Relaxed structures: Ti4Ta2C5

Films of Ti4Ta2C5 with (110) faces were cut to different thicknesses. Each has the bulk's composition, and bare surfaces. Indices refer to the conventional cell of the ordered crystal (C2/m). The in-plane lattice was held at the bulk's, and all atoms relaxed.

Ti4Ta2C5 (C2/m), relaxed in PBEsol (GPAW):
{"group": "C2/m", "cell": {"a": 5.338, "b": 9.254, "c": 5.308, "beta": 109.5}, "sites": [["C", "2a", 0, 0, 0], ["C", "4g", 0, 0.3317, 0], ["C", "4h", 0, 0.1692, 0.5], ["Ta", "4i", 0.2377, 0, 0.7631], ["Ti", "8j", 0.2394, 0.1767, 0.2468]]}

The (110) surface of Ti4Ta2C5 (C2/m), 4.4 Å film, relaxed in r2SCAN (VASP):
11
Lattice="5.3475 -0.0029 0 -0.9009 5.3076 0 0 0 16.6778" pbc="T T F"
Ti 1.772 1.937 6.632
C 1.012 0.1 6.865
Ta 4.587 3.499 7.306
C 3.488 1.542 7.647
Ti 1.794 4.912 8.124
C 0.896 2.884 8.339
Ti -0.001 0.857 8.554
C 3.653 4.224 9.03
Ta 2.553 2.267 9.372
C 1.682 0.361 9.813
Ti 0.021 3.832 10.046

The (110) surface of Ti4Ta2C5 (C2/m), 4.4 Å film, relaxed in PBEsol (GPAW):
11
Lattice="5.3081 0.0002 0 -0.8912 5.2669 0 0 0 16.6778" pbc="T T F"
Ti 1.756 1.937 6.642
C 1.002 0.107 6.867
Ta 4.543 3.477 7.315
C 3.472 1.528 7.624
Ti 1.783 4.871 8.122
C 0.891 2.863 8.339
Ti 0 0.855 8.556
C 3.619 4.199 9.054
Ta 2.548 2.25 9.362
C 1.672 0.352 9.811
Ti 0.027 3.789 10.036

The (110) surface of Ti4Ta2C5 (C2/m), 8.8 Å film, relaxed in r2SCAN (VASP):
22
Lattice="5.3475 -0.0029 0 -0.9009 5.3076 0 0 0 21.0968" pbc="T T F"
Ti 1.831 1.918 6.614
C 1.002 0.108 6.884
Ta 4.508 3.514 7.382
C 3.538 1.517 7.515
Ti 1.773 4.915 8.053
C 0.882 2.86 8.282
Ti -0.019 0.886 8.542
C 3.592 4.245 9.053
Ta 2.571 2.294 9.426
C 1.793 0.294 9.814
Ti 0.012 3.752 10.191
Ti 2.677 4.902 10.906
C 1.797 3.051 11.282
Ta 1.019 1.052 11.67
C 4.445 4.406 12.044
Ti 3.609 2.46 12.555
C 2.708 0.485 12.815
Ti 0.917 3.739 13.044
C 0.052 1.828 13.582
Ta 3.529 5.136 13.715
C 2.588 3.238 14.213
Ti 1.759 1.428 14.482

The (110) surface of Ti4Ta2C5 (C2/m), 8.8 Å film, relaxed in PBEsol (GPAW):
22
Lattice="5.3081 0.0002 0 -0.8912 5.2669 0 0 0 21.0968" pbc="T T F"
Ti 1.807 1.911 6.636
C 0.998 0.111 6.896
Ta 4.483 3.486 7.398
C 3.518 1.505 7.522
Ti 1.77 4.878 8.072
C 0.887 2.845 8.304
Ti -0.006 0.88 8.567
C 3.569 4.222 9.069
Ta 2.573 2.277 9.435
C 1.78 0.289 9.814
Ti 0.019 3.715 10.187
Ti 2.655 4.875 10.91
C 1.786 3.034 11.282
Ta 0.992 1.046 11.661
C 4.414 4.367 12.028
Ti 3.571 2.443 12.529
C 2.678 0.478 12.793
Ti 0.905 3.711 13.025
C 0.047 1.818 13.575
Ta 3.499 5.103 13.699
C 2.568 3.211 14.2
Ti 1.759 1.411 14.461

The (110) surface of Ti4Ta2C5 (C2/m), 13.3 Å film, relaxed in r2SCAN (VASP):
33
Lattice="5.3475 -0.0029 0 -0.9009 5.3076 0 0 0 25.5158" pbc="T T F"
Ti 1.816 1.927 6.603
C 0.996 0.108 6.87
Ta 4.503 3.509 7.36
C 3.528 1.518 7.503
Ti 1.765 4.913 8.026
C 0.872 2.86 8.278
Ti -0.025 0.88 8.529
C 3.584 4.243 9.034
Ta 2.556 2.289 9.409
C 1.79 0.297 9.803
Ti 0.023 3.751 10.166
Ti 2.694 4.897 10.897
C 1.793 3.049 11.283
Ta 1.003 1.027 11.71
C 4.465 4.386 12.007
Ti 3.581 2.492 12.489
C 2.694 0.461 12.758
Ti 0.905 3.739 13.027
C 0.022 1.845 13.509
Ta 3.483 5.203 13.806
C 2.693 3.182 14.233
Ti 1.793 1.333 14.619
Ti 4.464 2.479 15.35
C 3.597 0.626 15.713
Ta 1.931 3.941 16.107
C 0.902 1.988 16.481
Ti 0.065 0.046 16.987
C 3.615 3.371 17.238
Ti 2.721 1.317 17.49
C 0.959 4.712 18.013
Ta -0.017 2.721 18.156
C 4.392 0.815 18.646
Ti 2.671 4.303 18.913

The (110) surface of Ti4Ta2C5 (C2/m), 13.3 Å film, relaxed in PBEsol (GPAW):
33
Lattice="5.3081 0.0002 0 -0.8912 5.2669 0 0 0 25.5158" pbc="T T F"
Ti 1.796 1.921 6.633
C 0.993 0.114 6.896
Ta 4.479 3.486 7.386
C 3.51 1.508 7.52
Ti 1.764 4.878 8.057
C 0.878 2.846 8.308
Ti -0.012 0.877 8.563
C 3.564 4.222 9.063
Ta 2.559 2.275 9.429
C 1.779 0.294 9.814
Ti 0.028 3.717 10.176
Ti 2.677 4.871 10.91
C 1.786 3.032 11.293
Ta 0.988 1.025 11.709
C 4.436 4.35 12.009
Ti 3.555 2.469 12.487
C 2.674 0.459 12.758
Ti 0.902 3.716 13.028
C 0.021 1.836 13.507
Ta 3.469 5.16 13.806
C 2.671 3.154 14.222
Ti 1.78 1.315 14.606
Ti 4.429 2.468 15.34
C 3.569 0.625 15.701
Ta 1.898 3.91 16.087
C 0.893 1.963 16.453
Ti 0.052 0.041 16.953
C 3.579 3.339 17.208
Ti 2.693 1.307 17.459
C 0.947 4.678 17.996
Ta -0.022 2.7 18.13
C 4.355 0.804 18.62
Ti 2.661 4.264 18.883
